Relaxed point defects in TbB2Ni3 (P6/mmm)

Each is one defect in a periodic cell, named by the atoms that it adds and removes. Nearby atoms may have rearranged, and its site needn't be the most stable one. Unless it was free, the lattice is the bulk crystal's, which may come from another functional.

One interstitial C atom (B6CNi9Tb3), relaxed in r2SCAN with the lattice free:
19
Lattice="4.9487 0 3.232 -2.4661 4.3357 3.2189 0.0165 -0.0001 9.6697" pbc="T T T"
Ni 2.512 0.04 1.947
Tb 0.068 0.04 3.236
Ni 2.532 0.04 4.899
Ni -1.182 2.211 4.855
Ni 1.294 2.203 4.955
Tb 0.036 0.04 6.434
B 2.633 1.577 6.371
B -0.017 2.875 6.525
Ni 2.546 0.04 7.681
Ni 1.298 2.213 7.924
Ni -1.172 2.213 8.174
C 2.513 0.04 9.64
B 0.167 2.839 9.59
Tb 0.055 0.04 9.694
B 2.511 1.532 9.681
Ni -1.168 2.203 11.143
Ni 1.3 2.205 11.306
B 0.045 2.884 12.9
B 2.466 1.541 12.976
